Relaxed structures from a DFT study of Cl on C's site next to interstitial F in SiC (P63mc)

They can include metastable forms and reference structures, such as a clean host or a free molecule. Learned potentials proposed many of the starting structures, and made any amorphous part.

A periodic cell (C199ClFSi200, charge +2), relaxed in HSE06:
401
Lattice="15.3642 0 0 -7.6821 13.3058 0 0 0 20.1129" pbc="T T T"
Cl 0.276 5.164 1.578
C -0.004 0.01 1.886
C 6.147 -0.001 1.885
C 9.22 -0.001 1.884
C 1.576 2.601 1.88
C -1.535 2.684 1.886
C 4.62 2.655 1.885
C 7.683 2.661 1.885
C 10.744 2.651 1.885
C 3.145 5.318 1.88
C 6.165 5.329 1.878
C 9.183 5.331 1.878
C 12.172 5.304 1.851
C 1.517 7.971 1.886
C 4.599 7.982 1.886
C 7.672 7.99 1.883
C 10.733 7.996 1.88
C -1.58 8.096 1.851
C 3.076 10.645 1.882
C 6.142 10.647 1.884
C -3.098 10.671 1.878
C 0.003 10.659 1.885
C 9.208 10.651 1.883
C -4.605 13.285 1.878
C 4.61 13.303 1.882
Si 3.114 1.716 2.517
Si 0 1.769 2.54
Si 6.157 1.767 2.517
Si 9.212 1.766 2.517
Si 12.27 1.754 2.523
Si 4.681 4.429 2.517
Si 7.678 4.434 2.517
Si 10.673 4.423 2.508
Si -3.107 7.116 2.515
Si 3.078 7.099 2.54
Si 6.146 7.102 2.517
Si 9.203 7.104 2.516
Si -4.624 9.768 2.516
Si -1.567 9.835 2.508
Si 1.543 9.787 2.523
Si 4.611 9.759 2.518
Si 7.677 9.761 2.515
Si -6.15 12.417 2.517
Si -3.074 12.423 2.517
Si 0.004 12.429 2.517
Si 3.071 12.42 2.518
Si 6.145 12.417 2.518
Si 1.882 4.236 2.623
Si -1.833 4.345 2.661
Si -0.069 7.398 2.661
F -1.263 6.051 2.952
C -0.002 1.767 4.424
C 3.075 1.77 4.408
C 6.146 1.774 4.406
C 9.215 1.772 4.407
C 12.283 1.76 4.413
C 1.55 4.428 4.414
C 4.614 4.435 4.408
C 7.678 4.434 4.407
C 10.738 4.432 4.404
C -3.084 7.103 4.419
C 3.078 7.102 4.423
C 6.147 7.097 4.408
C 9.215 7.097 4.407
C -4.612 9.761 4.407
C -1.542 9.774 4.404
C 1.544 9.772 4.413
C 4.61 9.759 4.408
C 7.681 9.758 4.406
C -6.145 12.418 4.408
C -3.074 12.423 4.407
C 0 12.423 4.407
C 3.072 12.419 4.408
C 6.145 12.417 4.408
C -1.574 4.356 4.494
C 0.05 7.168 4.494
Si 6.146 0.001 5.033
Si 9.218 0 5.034
Si 4.616 2.657 5.036
Si 7.682 2.661 5.033
Si 10.746 2.657 5.036
Si -0.009 5.328 5.042
Si 6.152 5.326 5.037
Si 9.208 5.325 5.035
Si 4.622 7.99 5.039
Si 7.683 7.986 5.033
Si 10.745 7.99 5.04
Si 6.148 10.643 5.033
Si 9.217 10.643 5.033
Si -3.08 10.652 5.035
Si -0.001 10.655 5.036
Si 3.081 10.653 5.037
Si -4.609 13.298 5.037
Si 4.606 13.295 5.037
Si 7.683 13.292 5.039
Si 1.536 2.633 5.057
Si 13.814 2.606 5.09
Si 3.098 5.337 5.057
Si 12.256 5.324 5.068
Si -1.556 8.013 5.068
Si 1.578 8.023 5.09
C 3.073 0 6.917
C 6.146 0 6.915
C 9.219 0 6.916
C 1.538 2.659 6.925
C 4.61 2.661 6.916
C 7.682 2.661 6.915
C 10.754 2.66 6.917
C 0.004 5.32 6.914
C 3.076 5.322 6.925
C 6.146 5.323 6.917
C 9.217 5.323 6.918
C 12.284 5.322 6.936
C -1.54 7.99 6.936
C 4.613 7.985 6.921
C 7.683 7.984 6.916
C 10.752 7.986 6.923
C -6.146 10.644 6.916
C -3.074 10.646 6.918
C 0.001 10.646 6.917
C 3.076 10.646 6.92
C 6.147 10.644 6.917
C 4.61 13.303 6.92
C 7.682 13.302 6.921
C 13.826 2.641 6.952
C 1.553 7.995 6.952
Si 4.611 0.885 7.547
Si 7.683 0.887 7.546
Si 10.755 0.885 7.548
Si 6.148 3.548 7.547
Si 9.217 3.548 7.547
Si 7.682 6.211 7.548
Si 6.15 8.872 7.549
Si 9.216 8.872 7.55
Si -4.611 11.531 7.548
Si -1.537 11.533 7.547
Si 1.539 11.533 7.548
Si 7.683 11.527 7.549
Si 1.537 0.879 7.554
Si 13.828 0.871 7.567
Si -0.001 3.542 7.557
Si 3.078 3.545 7.553
Si 12.287 3.542 7.559
Si -1.54 6.211 7.553
Si 1.542 6.214 7.557
Si 4.616 6.213 7.554
Si 10.747 6.214 7.558
Si -3.081 8.876 7.557
Si 0.003 8.878 7.559
Si 3.086 8.879 7.567
Si 4.611 11.531 7.55
C 1.536 0.886 9.44
C 4.61 0.886 9.434
C 7.683 0.887 9.435
C 10.756 0.886 9.437
C 13.829 0.88 9.449
C 0.001 3.548 9.441
C 3.074 3.548 9.438
C 6.147 3.548 9.434
C 9.219 3.548 9.436
C 12.29 3.547 9.443
C -1.535 6.208 9.439
C 1.537 6.209 9.441
C 4.61 6.21 9.44
C 7.682 6.21 9.436
C 10.753 6.211 9.443
C -3.075 8.871 9.443
C 0.001 8.872 9.443
C 3.079 8.873 9.449
C 6.148 8.871 9.438
C 9.218 8.871 9.438
C -4.61 11.531 9.436
C -1.536 11.532 9.436
C 1.538 11.531 9.437
C 4.611 11.531 9.438
C 7.683 11.53 9.438
Si 6.147 0 10.056
Si 9.219 0 10.057
Si 1.538 2.66 10.059
Si 4.613 2.659 10.055
Si 7.683 2.66 10.056
Si 10.752 2.659 10.058
Si 13.827 2.658 10.061
Si 0.001 5.322 10.061
Si 3.075 5.321 10.059
Si 6.148 5.322 10.057
Si 9.217 5.322 10.059
Si 12.29 5.322 10.06
Si -4.612 7.985 10.061
Si -1.536 7.985 10.06
Si 1.539 7.986 10.061
Si 4.614 7.985 10.062
Si 7.683 7.984 10.059
Si -6.145 10.644 10.059
Si -3.073 10.646 10.059
Si 0 10.648 10.058
Si 3.075 10.648 10.062
Si 6.147 10.644 10.059
Si -7.681 13.301 10.062
Si -4.608 13.304 10.057
Si 4.608 13.302 10.062
C 6.147 0 11.94
C 9.219 0 11.942
C -1.536 2.661 11.945
C 1.538 2.661 11.943
C 4.612 2.66 11.938
C 7.683 2.661 11.94
C 10.753 2.66 11.941
C -3.072 5.322 11.945
C 0.001 5.322 11.944
C 3.074 5.321 11.943
C 6.148 5.322 11.94
C 9.218 5.322 11.942
C -4.61 7.984 11.944
C -1.536 7.983 11.945
C 1.537 7.984 11.945
C 4.613 7.984 11.944
C 7.683 7.983 11.943
C -6.145 10.644 11.943
C -3.073 10.645 11.942
C 0 10.647 11.941
C 3.075 10.647 11.944
C 6.147 10.644 11.944
C -7.68 13.303 11.944
C -4.608 13.304 11.94
C 4.609 13.304 11.944
Si 0.001 1.77 12.565
Si 3.078 1.771 12.562
Si 6.148 1.773 12.567
Si 9.218 1.773 12.568
Si 12.288 1.771 12.564
Si -1.535 4.435 12.568
Si 1.537 4.435 12.566
Si 4.615 4.432 12.562
Si 7.683 4.434 12.568
Si 10.753 4.434 12.565
Si -3.075 7.098 12.567
Si 0 7.096 12.568
Si 3.077 7.098 12.565
Si 6.148 7.096 12.57
Si 9.218 7.096 12.569
Si -4.609 9.759 12.569
Si -1.536 9.76 12.565
Si 1.537 9.762 12.564
Si 4.611 9.758 12.57
Si 7.683 9.757 12.57
Si -6.144 12.417 12.57
Si -3.071 12.419 12.568
Si 0.001 12.42 12.568
Si 3.072 12.419 12.571
Si 6.146 12.417 12.57
C 0.001 1.771 14.455
C 3.081 1.77 14.452
C 6.149 1.772 14.459
C 9.217 1.773 14.46
C 12.286 1.77 14.454
C -1.535 4.436 14.466
C 1.537 4.435 14.465
C 4.617 4.431 14.452
C 7.684 4.433 14.459
C 10.752 4.433 14.457
C -3.074 7.097 14.459
C 0.001 7.095 14.466
C 3.076 7.097 14.455
C 6.147 7.095 14.462
C 9.218 7.096 14.461
C -4.609 9.759 14.461
C -1.535 9.761 14.457
C 1.537 9.764 14.453
C 4.61 9.758 14.462
C 7.682 9.758 14.462
C -6.144 12.418 14.462
C -3.07 12.419 14.459
C 0.001 12.421 14.46
C 3.072 12.419 14.463
C 6.145 12.418 14.462
Si 6.147 0 15.079
Si 9.218 0 15.08
Si 1.546 2.651 15.057
Si 4.615 2.658 15.073
Si 7.683 2.66 15.079
Si 10.752 2.659 15.074
Si 13.821 2.651 15.057
Si 0.001 5.322 15.075
Si 3.087 5.319 15.057
Si 6.15 5.321 15.075
Si 9.217 5.322 15.076
Si 12.283 5.322 15.065
Si -1.54 7.991 15.065
Si 1.542 7.995 15.057
Si 4.613 7.985 15.077
Si 7.682 7.984 15.079
Si 10.752 7.986 15.076
Si -6.146 10.644 15.079
Si -3.073 10.647 15.076
Si 0.001 10.649 15.074
Si 3.074 10.647 15.078
Si 6.147 10.644 15.081
Si -4.606 13.303 15.075
Si 4.608 13.304 15.078
Si 7.683 13.302 15.077
C 1.555 2.644 16.94
C 13.813 2.646 16.94
C 3.097 5.315 16.94
C 1.542 8.004 16.939
C 6.148 0 16.967
C 9.218 0 16.968
C 4.615 2.658 16.963
C 7.683 2.66 16.967
C 10.752 2.659 16.963
C 0.005 5.32 17.015
C 6.151 5.32 16.964
C 9.216 5.321 16.964
C 12.277 5.319 16.953
C -1.54 7.998 16.953
C 4.611 7.985 16.967
C 7.681 7.985 16.967
C 10.751 7.986 16.963
C -6.147 10.646 16.967
C -3.073 10.648 16.964
C 0.001 10.648 16.963
C 3.074 10.648 16.967
C 6.145 10.645 16.969
C -7.683 13.304 16.967
C -4.604 13.302 16.964
C 4.607 13.304 16.967
Si 0.002 3.475 17.517
Si -1.586 6.238 17.543
Si 1.601 6.244 17.517
Si 1.542 0.872 17.584
Si 4.613 0.884 17.592
Si 7.683 0.887 17.595
Si 10.753 0.885 17.593
Si 13.824 0.877 17.589
Si 3.083 3.543 17.575
Si 6.15 3.547 17.592
Si 9.217 3.548 17.592
Si 12.285 3.542 17.578
Si 4.625 6.212 17.584
Si 7.683 6.212 17.59
Si 10.741 6.215 17.586
Si -3.084 8.88 17.587
Si 0.003 8.88 17.578
Si 3.08 8.88 17.589
Si 6.147 8.873 17.595
Si 9.214 8.873 17.593
Si -4.611 11.53 17.59
Si -1.537 11.534 17.592
Si 1.537 11.535 17.593
Si 4.61 11.532 17.594
Si 7.681 11.53 17.595
C 0.006 3.489 19.404
C 1.591 6.234 19.404
C 1.54 0.878 19.482
C 4.611 0.884 19.487
C 7.683 0.887 19.489
C 10.754 0.886 19.487
C 13.826 0.891 19.49
C 3.08 3.544 19.478
C 6.149 3.549 19.487
C 9.218 3.55 19.488
C 12.288 3.543 19.473
Si 0.022 5.31 19.506
C -1.559 6.223 19.462
C 4.619 6.211 19.482
C 7.682 6.214 19.482
C 10.748 6.215 19.479
C -3.08 8.874 19.479
C 0.003 8.876 19.473
C 3.069 8.87 19.49
C 6.141 8.872 19.49
C 9.213 8.874 19.486
C -4.613 11.53 19.482
C -1.538 11.531 19.488
C 1.537 11.533 19.487
C 4.608 11.532 19.488
C 7.679 11.535 19.49
Si 6.148 -0.001 20.11
Si 9.218 0.001 20.109
Si 15.362 -0.001 20.11
Si 1.561 2.64 20.083
Si 4.622 2.654 20.106
Si 7.684 2.659 20.11
Si 10.747 2.655 20.106
Si 13.813 2.661 20.092
Si 3.104 5.312 20.083
Si 6.157 5.323 20.103
Si 9.21 5.325 20.104
Si 12.26 5.304 20.091
Si -1.536 8.02 20.091
Si 1.529 7.996 20.092
Si 4.609 7.986 20.11
Si 7.678 7.987 20.109
Si 10.746 7.989 20.107
Si 3.073 10.649 20.107
Si 6.144 10.646 20.11
Si 9.214 10.646 20.109
Si -3.079 10.651 20.104
Si 0.001 10.655 20.106
Si -4.604 13.296 20.103
Si 4.606 13.304 20.107

A periodic cell (C199ClFSi200, charge +1, net moment 1 μB), relaxed in HSE06:
401
Lattice="15.3642 0 0 -7.6821 13.3058 0 0 0 20.1129" pbc="T T T"
Si 9.219 0 0.001
Si 12.292 0 0
Si 7.683 2.662 0
Si 10.755 2.662 0
Si 9.218 5.325 0
Si 7.682 7.984 -0.001
Si -6.146 10.643 -0.002
Si 3.074 10.645 0
Si 6.147 10.643 0
C 6.148 0.001 1.882
C 9.221 0.002 1.886
C 12.294 0.002 1.886
C -1.537 2.661 1.872
C 1.541 2.659 1.873
C 4.619 2.664 1.87
C 7.686 2.663 1.884
C 10.757 2.663 1.886
C -3.076 5.326 1.876
C 0 5.329 1.872
C 3.078 5.326 1.874
C 6.149 5.325 1.882
C 9.219 5.325 1.885
C -4.609 7.985 1.884
C -1.541 7.99 1.871
C 1.543 7.992 1.869
C 4.612 7.986 1.882
C 7.683 7.985 1.885
C -6.145 10.644 1.885
C -3.073 10.645 1.881
C 0.001 10.648 1.881
C 3.076 10.649 1.884
C 6.148 10.645 1.886
C -7.681 13.302 1.877
C -4.606 13.3 1.873
Si -0.001 1.77 2.488
Si 3.089 1.768 2.481
Si 6.151 1.775 2.507
Si 9.221 1.776 2.512
Si 12.294 1.776 2.507
Si -1.541 4.437 2.487
Si 1.542 4.44 2.488
Si 4.613 4.436 2.503
Si 7.684 4.437 2.512
Si 10.754 4.438 2.509
Si -3.072 7.1 2.507
Si 0.002 7.116 2.48
Si 3.075 7.101 2.504
Si 6.147 7.098 2.512
Si 9.219 7.098 2.513
Si -4.608 9.759 2.511
Si -1.536 9.762 2.506
Si 1.539 9.763 2.506
Si 4.611 9.759 2.512
Si 7.684 9.758 2.513
Si -6.143 12.418 2.507
Si -3.069 12.418 2.506
Si 0.002 12.421 2.51
Si 3.075 12.421 2.512
Si 6.147 12.418 2.51
C -0.001 1.767 4.376
C 3.106 1.759 4.359
C 6.156 1.774 4.399
C 9.225 1.777 4.405
C 12.296 1.778 4.406
C -1.543 4.439 4.374
C 1.538 4.437 4.376
C 4.614 4.434 4.394
C 7.685 4.437 4.404
C 10.754 4.437 4.403
C -3.07 7.099 4.402
C 0.003 7.136 4.356
C 3.074 7.101 4.395
C 6.147 7.098 4.405
C 9.22 7.098 4.406
C -4.607 9.759 4.405
C -1.535 9.767 4.397
C 1.541 9.769 4.397
C 4.611 9.76 4.404
C 7.684 9.759 4.406
C -6.142 12.42 4.404
C -3.066 12.417 4.399
C 0.005 12.424 4.401
C 3.078 12.425 4.405
C 6.147 12.418 4.405
Si 1.569 2.631 4.925
Si -0.012 5.371 4.924
Si 6.152 0.002 5.02
Si 9.222 0.003 5.024
Si 12.295 0.001 5.024
Si -1.53 2.666 4.991
Si 4.622 2.66 5.012
Si 7.688 2.663 5.022
Si 10.758 2.665 5.024
Si 3.079 5.326 5.009
Si 6.148 5.323 5.022
Si 9.218 5.325 5.024
Si 12.289 5.324 5.015
Si -4.608 7.985 5.024
Si -1.534 7.998 5.012
Si 1.541 7.998 5.013
Si 4.609 7.986 5.023
Si 7.683 7.984 5.025
Si -6.144 10.644 5.024
Si -3.069 10.647 5.021
Si 6.147 10.643 5.025
Si 0.003 10.651 5.019
Si 3.076 10.65 5.022
Si -7.682 13.303 5.017
Si -4.597 13.302 5.011
C 1.587 2.578 6.775
C -0.048 5.416 6.769
C 6.152 0 6.909
C 9.222 0.004 6.912
C 12.298 0.011 6.915
C -1.495 2.685 6.921
C 4.624 2.656 6.903
C 7.691 2.661 6.91
C 10.768 2.662 6.916
C 3.09 5.33 6.891
C 6.151 5.322 6.911
C 9.219 5.323 6.913
C 12.283 5.321 6.912
C -4.607 7.984 6.913
C -1.538 8.003 6.903
C 1.541 8.003 6.9
C 4.61 7.989 6.912
C 7.683 7.984 6.913
C -6.144 10.644 6.913
C -3.069 10.647 6.908
C 6.146 10.644 6.914
C 0.002 10.654 6.905
C 3.076 10.655 6.909
C -4.595 13.296 6.905
C 7.679 13.299 6.918
Si 0.108 3.619 7.19
Si 1.547 0.866 7.497
Si 4.62 0.886 7.534
Si 7.685 0.888 7.539
Si 10.754 0.887 7.54
Si 13.834 0.891 7.539
Si 3.08 3.536 7.514
Si 6.154 3.547 7.535
Si 9.221 3.55 7.538
Si 12.3 3.552 7.539
Si -1.552 6.23 7.499
Si 1.533 6.226 7.517
Si 4.614 6.213 7.53
Si 7.683 6.21 7.54
Si 10.75 6.211 7.54
Si -3.073 8.879 7.539
Si 0.005 8.884 7.533
Si 3.075 8.881 7.539
Si 6.146 8.869 7.54
Si 9.219 8.869 7.54
Si -4.603 11.525 7.534
Si -1.533 11.534 7.538
Si 1.538 11.536 7.539
Si 4.611 11.532 7.538
Si 7.681 11.523 7.54
F 1.255 4.292 8.306
C 13.786 0.824 9.447
C 1.542 0.862 9.418
C 4.618 0.879 9.434
C 7.679 0.887 9.435
C 10.743 0.879 9.44
C 6.161 3.55 9.432
C 12.238 3.533 9.449
C 9.199 3.551 9.433
C -1.571 6.226 9.403
C 4.617 6.211 9.429
C 7.684 6.21 9.433
C 10.755 6.205 9.434
C 1.592 6.307 9.438
C -3.08 8.881 9.432
C -0.001 8.896 9.427
C 3.086 8.895 9.434
C 6.149 8.868 9.433
C 9.218 8.867 9.433
C -4.609 11.52 9.429
C -1.539 11.534 9.433
C 1.534 11.534 9.434
C 4.602 11.509 9.433
C 7.681 11.526 9.435
C 3.143 3.521 9.455
Cl -0.197 3.42 9.676
Si 4.67 2.642 10.078
Si 10.689 2.649 10.069
Si 7.678 2.658 10.059
Si 3.089 5.337 10.062
Si 6.15 5.326 10.055
Si 9.214 5.325 10.059
Si 12.281 5.325 10.067
Si -4.609 7.984 10.056
Si -1.537 8.014 10.064
Si 4.609 7.987 10.054
Si 7.682 7.981 10.056
Si 1.547 8.05 10.083
Si -3.072 10.643 10.057
Si 3.068 10.645 10.06
Si 6.143 10.634 10.058
Si 9.218 10.635 10.056
Si -0.004 10.656 10.057
Si 4.563 13.245 10.068
Si -4.581 13.27 10.056
Si -1.531 13.298 10.059
Si 1.523 13.298 10.062
Si 7.674 13.283 10.07
Si 13.455 2.428 10.246
Si 1.823 2.488 10.187
Si 0.011 5.882 10.258
C 7.677 2.659 11.946
C 3.071 5.322 11.945
C 6.144 5.32 11.942
C 9.215 5.319 11.943
C 12.287 5.319 11.946
C 4.609 7.982 11.941
C 7.68 7.981 11.941
C 10.75 7.98 11.941
C -3.077 10.645 11.942
C -0.004 10.645 11.946
C 3.068 10.645 11.947
C 6.141 10.64 11.943
C 9.216 10.641 11.942
C -4.609 13.3 11.944
C -1.538 13.304 11.946
C 1.528 13.302 11.949
C 7.676 13.297 11.948
C 1.548 2.64 11.985
C 13.763 2.618 12.035
C 4.62 2.653 11.961
C 10.736 2.652 11.957
C -0.007 5.32 12.004
C -1.554 7.994 11.953
C 1.546 8.006 11.968
C 4.591 13.292 11.956
Si -0.015 1.747 12.6
Si 12.23 1.737 12.649
Si 3.105 1.751 12.615
Si 6.152 1.767 12.587
Si 9.2 1.767 12.585
Si -1.558 4.432 12.597
Si 1.545 4.44 12.588
Si 4.613 4.435 12.578
Si 7.678 4.433 12.575
Si 10.744 4.432 12.58
Si -3.08 7.103 12.579
Si -0.004 7.132 12.59
Si 3.074 7.106 12.58
Si 6.144 7.095 12.571
Si 9.215 7.095 12.572
Si -4.61 9.754 12.573
Si -1.544 9.763 12.58
Si 1.536 9.768 12.59
Si 4.603 9.754 12.574
Si 7.679 9.753 12.573
Si -6.145 12.408 12.578
Si -3.07 12.411 12.577
Si -0.006 12.414 12.579
Si 3.057 12.406 12.585
Si 6.134 12.406 12.582
C -0.005 1.771 14.475
C 3.076 1.768 14.485
C 6.146 1.771 14.473
C 9.211 1.771 14.473
C 12.269 1.761 14.509
C -1.543 4.431 14.475
C 1.536 4.432 14.469
C 4.608 4.433 14.466
C 7.679 4.433 14.465
C 10.751 4.431 14.469
C -3.076 7.094 14.467
C -0.003 7.107 14.479
C 3.071 7.095 14.469
C 6.144 7.095 14.462
C 9.216 7.094 14.463
C -4.611 9.756 14.463
C -1.539 9.76 14.468
C 1.533 9.763 14.476
C 4.605 9.756 14.465
C 7.679 9.756 14.463
C -6.148 12.417 14.466
C -3.075 12.417 14.466
C -0.004 12.418 14.468
C 3.066 12.415 14.473
C 6.14 12.417 14.47
Si 1.535 2.66 15.095
Si 4.614 2.662 15.096
Si 7.678 2.661 15.094
Si 10.738 2.66 15.107
Si 13.818 2.657 15.1
Si -0.003 5.328 15.089
Si 3.074 5.323 15.091
Si 6.145 5.323 15.087
Si 9.214 5.322 15.088
Si 12.284 5.323 15.093
Si -1.541 7.987 15.093
Si 1.536 7.988 15.094
Si 4.608 7.982 15.087
Si 7.68 7.981 15.085
Si 10.751 7.982 15.086
Si -3.075 10.643 15.088
Si -0.004 10.646 15.093
Si 3.07 10.642 15.094
Si 6.142 10.639 15.089
Si 9.216 10.64 15.086
Si -4.609 13.297 15.096
Si -1.538 13.303 15.092
Si 1.53 13.303 15.095
Si 4.599 13.291 15.108
Si 7.679 13.298 15.094
C 6.144 -0.001 16.974
C 9.216 -0.001 16.977
C 1.535 2.66 16.973
C 4.61 2.661 16.975
C 7.681 2.661 16.975
C 10.748 2.662 16.983
C 13.825 2.659 16.977
C -0.002 5.322 16.97
C 3.072 5.322 16.972
C 6.145 5.323 16.97
C 9.216 5.322 16.972
C 12.288 5.322 16.974
C -1.54 7.985 16.974
C 1.537 7.985 16.975
C 4.609 7.983 16.971
C 7.681 7.983 16.97
C 10.752 7.983 16.97
C -3.075 10.644 16.971
C -0.002 10.646 16.975
C 3.073 10.644 16.976
C 6.144 10.643 16.972
C 9.217 10.643 16.969
C -4.611 13.302 16.975
C 4.606 13.3 16.984
C 7.68 13.303 16.973
Si 1.535 0.884 17.6
Si 4.609 0.886 17.601
Si 7.68 0.887 17.604
Si 10.752 0.885 17.608
Si 13.826 0.883 17.604
Si -0.002 3.549 17.6
Si 3.073 3.549 17.6
Si 12.287 3.549 17.604
Si 6.146 3.55 17.602
Si 9.214 3.55 17.607
Si -1.539 6.211 17.598
Si 1.536 6.211 17.598
Si 4.61 6.21 17.599
Si 7.681 6.21 17.6
Si 10.751 6.211 17.6
Si -3.077 8.871 17.599
Si -0.002 8.871 17.6
Si 3.074 8.871 17.601
Si 6.145 8.869 17.6
Si 9.216 8.869 17.6
Si -4.611 11.528 17.6
Si -1.539 11.531 17.602
Si 1.535 11.531 17.604
Si 4.609 11.527 17.608
Si 7.681 11.528 17.6
C 1.536 0.885 19.487
C 4.61 0.887 19.489
C 7.683 0.888 19.493
C 10.755 0.887 19.496
C 13.828 0.886 19.491
C 0 3.549 19.487
C 3.074 3.549 19.487
C 12.29 3.549 19.49
C 6.149 3.551 19.489
C 9.218 3.55 19.495
C -1.538 6.211 19.486
C 1.538 6.211 19.486
C 4.612 6.211 19.488
C 7.683 6.211 19.49
C 10.752 6.211 19.489
C -3.077 8.872 19.487
C 0 8.872 19.488
C 3.077 8.873 19.489
C 6.147 8.871 19.491
C 9.218 8.87 19.49
C -4.611 11.529 19.488
C -1.538 11.532 19.491
C 1.537 11.533 19.493
C 4.611 11.531 19.496
C 7.682 11.529 19.489
Si 6.146 0 20.11
Si -1.537 2.661 20.103
Si 1.538 2.661 20.102
Si 4.614 2.663 20.103
Si -3.075 5.325 20.106
Si 0 5.325 20.102
Si 3.076 5.325 20.104
Si 6.147 5.324 20.11
Si -4.611 7.985 20.111
Si -1.54 7.987 20.103
Si 1.54 7.987 20.102
Si 4.611 7.985 20.11
Si -3.074 10.644 20.109
Si 0 10.646 20.11
Si -7.681 13.302 20.106
Si -4.609 13.302 20.104
